Relaxed structures: Mo(110) on Zr-ended CaZrO3(010) (orthorhombic perovskite structure)

The metal film is strained to fit the substrate, and the learned potential PET-MAD placed it. DFT then relaxed the substrate's upper half and the film's two nearest planes, with the rest of the film rigid.

The substrate's slab alone (16 Ca, 48 O and 16 Zr atoms), relaxed in r2SCAN+rVV10:
80
Lattice="5.5648 5.7553 0 -5.5648 5.7553 0 0 0 34.192" pbc="T T F"
O -2.242 2.582 5.5
O -0.542 5.46 5.5
O 5.023 5.46 5.5
O -2.242 8.337 5.5
Ca -0.135 3.235 5.663
Ca -2.648 6.112 5.663
Ca 2.917 6.112 5.663
Ca -0.135 8.99 5.663
O 1.04 1.773 7.01
O -3.823 4.65 7.01
O 1.742 4.651 7.01
O 1.04 7.528 7.01
Zr 2.763 2.894 7.43
Zr -5.546 5.772 7.43
Zr 0.019 5.772 7.43
Zr 2.763 8.65 7.43
O -1.039 3.954 7.863
O -1.744 6.832 7.862
O 3.821 6.832 7.862
O -1.04 9.709 7.863
Ca -0.068 2.574 9.476
O 2.183 3.121 9.471
Ca -2.714 5.451 9.476
Ca 2.85 5.451 9.476
O -4.966 5.999 9.471
O 0.599 5.999 9.471
Ca -0.068 8.329 9.476
O 2.183 8.876 9.471
O -1.097 4.028 11
O -1.686 6.906 11
O 3.879 6.906 11
O -1.097 9.783 11
Zr 2.779 2.876 11.458
Zr -5.561 5.753 11.459
Zr 0.003 5.753 11.459
Zr 2.779 8.631 11.458
O 1.095 1.729 11.929
O -3.878 4.607 11.929
O 1.687 4.607 11.929
O 1.096 7.484 11.929
O -2.177 2.635 13.466
Ca 0.076 3.178 13.466
O -0.605 5.513 13.466
O 4.96 5.513 13.466
Ca -2.859 6.055 13.466
Ca 2.706 6.056 13.466
O -2.177 8.391 13.466
Ca 0.076 8.933 13.466
O 1.128 1.696 14.967
O -3.911 4.574 14.967
O 1.654 4.574 14.967
O 1.128 7.452 14.967
Zr -0.002 0.015 15.444
Zr -2.78 2.892 15.444
Zr 2.785 2.892 15.444
Zr -0.002 5.77 15.444
O -1.117 4.049 15.948
O -1.665 6.927 15.947
O 3.899 6.927 15.947
O -1.117 9.805 15.948
O 2.148 3.099 17.46
O -4.93 5.977 17.46
O 0.634 5.977 17.46
O 2.148 8.854 17.46
Ca -0.157 2.624 17.583
Ca -2.625 5.502 17.583
Ca 2.939 5.502 17.583
Ca -0.157 8.379 17.583
O -1.201 4.181 19.013
O -1.581 7.059 19.013
O 3.983 7.059 19.013
O -1.201 9.936 19.013
Zr 2.654 2.866 19.369
Zr -5.436 5.743 19.369
Zr 0.129 5.743 19.369
Zr 2.654 8.621 19.369
O 1.073 1.756 19.832
O -3.855 4.634 19.832
O 1.71 4.634 19.832
O 1.073 7.511 19.832

The strained film alone (36 Mo atoms), relaxed in r2SCAN+rVV10:
36
Lattice="5.5648 5.7553 0 -5.5648 5.7553 0 0 0 34.192" pbc="T T F"
Mo -0.375 0.731 22.251
Mo -2.23 2.649 22.251
Mo 0.861 3.289 22.251
Mo -4.085 4.568 22.251
Mo -0.994 5.207 22.251
Mo 2.098 5.847 22.251
Mo -2.849 7.126 22.251
Mo 0.243 7.765 22.251
Mo -1.612 9.684 22.251
Mo -0.684 2.969 24.353
Mo 2.408 3.608 24.353
Mo -2.539 4.887 24.353
Mo 0.553 5.526 24.353
Mo 3.644 6.166 24.353
Mo -4.393 6.806 24.353
Mo -1.302 7.445 24.353
Mo 1.79 8.084 24.353
Mo -0.065 10.003 24.353
Mo -0.374 0.73 26.565
Mo -2.229 2.649 26.565
Mo 0.863 3.288 26.565
Mo -4.084 4.567 26.565
Mo -0.992 5.207 26.565
Mo 2.099 5.846 26.565
Mo -2.847 7.125 26.565
Mo 0.245 7.764 26.565
Mo -1.61 9.683 26.565
Mo -0.683 2.968 28.788
Mo 2.409 3.608 28.788
Mo -2.538 4.887 28.788
Mo 0.554 5.526 28.788
Mo 3.645 6.166 28.788
Mo -4.393 6.805 28.788
Mo -1.301 7.445 28.788
Mo 1.79 8.084 28.788
Mo -0.065 10.003 28.788
